Relaxed structures from a DFT study of a neutral Si atom on Ga's site in clean GaN(000-1)-2×2 with Ga adatoms

They can include metastable forms and reference structures, such as a clean host or a free molecule. Learned potentials proposed many of the starting structures, and made any amorphous part.

A slab (Ga62H18N63Si, net moment 1 μB), relaxed in r2SCAN+rVV10 with the first 45 atoms held:
144
Lattice="11.0051 0 0 -5.5026 9.5307 0 0 0 27.5" pbc="T T F"
H 3.243 0.852 6
H 8.646 2.382 6
H -0.883 3.12 6
H -2.26 4.028 6
H 3.143 5.559 6
H 4.619 6.297 6
H 3.243 7.205 6
H -2.359 8.736 6
H -0.883 9.474 6
N 3.668 0 6.337
N -1.834 3.177 6.337
N 3.668 6.354 6.337
H 9.171 0 6.707
H 0.917 1.588 6.707
H 6.42 1.588 6.707
H 3.668 3.177 6.707
H 0.917 4.765 6.707
H 6.42 4.765 6.707
H -1.834 6.354 6.707
H -4.585 7.942 6.707
H 0.917 7.942 6.707
Ga 3.668 0 8.277
Ga 9.171 0 8.277
Ga 0.917 1.588 8.277
Ga 6.42 1.588 8.277
Ga -1.834 3.177 8.277
Ga 3.668 3.177 8.277
Ga 0.917 4.765 8.277
Ga 6.42 4.765 8.277
Ga -1.834 6.354 8.277
Ga 3.668 6.354 8.277
Ga -4.585 7.942 8.277
Ga 0.917 7.942 8.277
N 1.834 0 8.915
N 7.337 0 8.915
N -0.917 1.588 8.915
N 4.586 1.588 8.915
N 1.834 3.177 8.915
N 7.337 3.177 8.915
N -0.917 4.765 8.915
N 4.585 4.765 8.915
N -3.668 6.354 8.915
N 1.834 6.354 8.915
N -0.917 7.942 8.915
N 4.585 7.942 8.915
Ga 7.339 0 10.848
Ga -3.667 6.356 10.848
Ga 4.588 1.578 10.873
Ga 10.083 1.59 10.86
Ga 1.825 3.179 10.855
Ga 7.345 3.175 10.856
Ga -0.92 4.764 10.867
Ga 4.585 4.776 10.867
Ga 1.835 6.357 10.856
Ga -0.92 7.942 10.86
Ga 4.584 7.941 10.868
Ga -3.668 9.525 10.856
N 3.666 0.002 11.502
N 9.17 0.003 11.501
N 0.921 1.589 11.483
N 6.417 1.592 11.496
N 9.17 3.174 11.502
N 0.923 4.766 11.496
N 6.415 4.761 11.483
N 3.665 6.347 11.502
N -1.836 6.356 11.501
N -4.584 7.942 11.496
N 0.916 7.942 11.484
N 3.667 3.18 11.642
Ga 3.649 0.007 13.446
Ga 0.94 1.583 13.419
Ga 6.422 1.608 13.441
Si 3.667 3.179 13.437
Ga 6.412 4.743 13.419
Ga 0.945 4.774 13.444
Ga 3.646 6.333 13.449
Ga 0.914 7.947 13.425
Ga 6.42 7.934 13.446
Ga 9.17 0.004 13.452
Ga -1.828 3.172 13.451
Ga -1.837 6.356 13.452
N 4.509 1.721 13.994
N 1.987 3.167 14.024
N 4.517 4.627 14.025
N -0.892 4.758 14.04
N 4.579 7.916 14.04
N 1.825 0.005 14.08
N 7.313 0.007 14.075
N -0.877 1.594 14.077
N 7.335 3.187 14.08
N 7.311 6.322 14.076
N 1.824 6.37 14.087
N -0.912 7.966 14.077
Ga 1.816 0.019 16.047
Ga -0.882 1.585 16.046
Ga 4.57 1.615 15.99
Ga 7.328 3.201 16.047
Ga -0.902 4.76 15.986
Ga 7.322 6.322 16.045
Ga -0.885 7.945 16.046
Ga 4.582 7.926 15.986
Ga 1.815 9.504 16.045
Ga 1.845 3.151 16.073
Ga 4.601 4.742 16.074
Ga 1.822 6.372 16.064
N 3.672 0.01 16.568
N 6.409 1.59 16.568
N -1.831 3.172 16.583
N 3.67 3.173 16.63
N 0.926 4.751 16.583
N 3.675 6.338 16.582
N -1.831 6.352 16.576
N -4.583 7.937 16.583
N 3.667 9.527 16.576
N 0.922 1.586 16.796
N 6.418 4.76 16.796
N 0.916 7.944 16.81
Ga 3.728 0.112 18.509
Ga 6.292 1.592 18.509
Ga -1.763 3.28 18.514
Ga -1.763 6.244 18.51
Ga 6.293 7.931 18.515
Ga 3.727 9.413 18.51
Ga 3.703 3.116 18.6
Ga 0.859 4.756 18.561
Ga 3.705 6.399 18.561
Ga 0.934 7.912 18.94
Ga 0.935 1.614 18.956
Ga 6.387 4.762 18.956
N 4.584 1.591 19.183
N -0.896 4.763 19.165
N 4.576 7.922 19.165
N 7.393 0.103 19.26
N 9.97 1.578 19.266
N 7.402 3.072 19.262
N 1.89 3.273 19.294
N 4.474 4.764 19.293
N 1.893 6.25 19.271
N -3.602 6.45 19.266
N -1.036 7.945 19.259
N -3.612 9.422 19.262
Ga 8.253 1.583 20.2
Ga -2.747 7.939 20.2
Ga 2.741 4.781 20.523
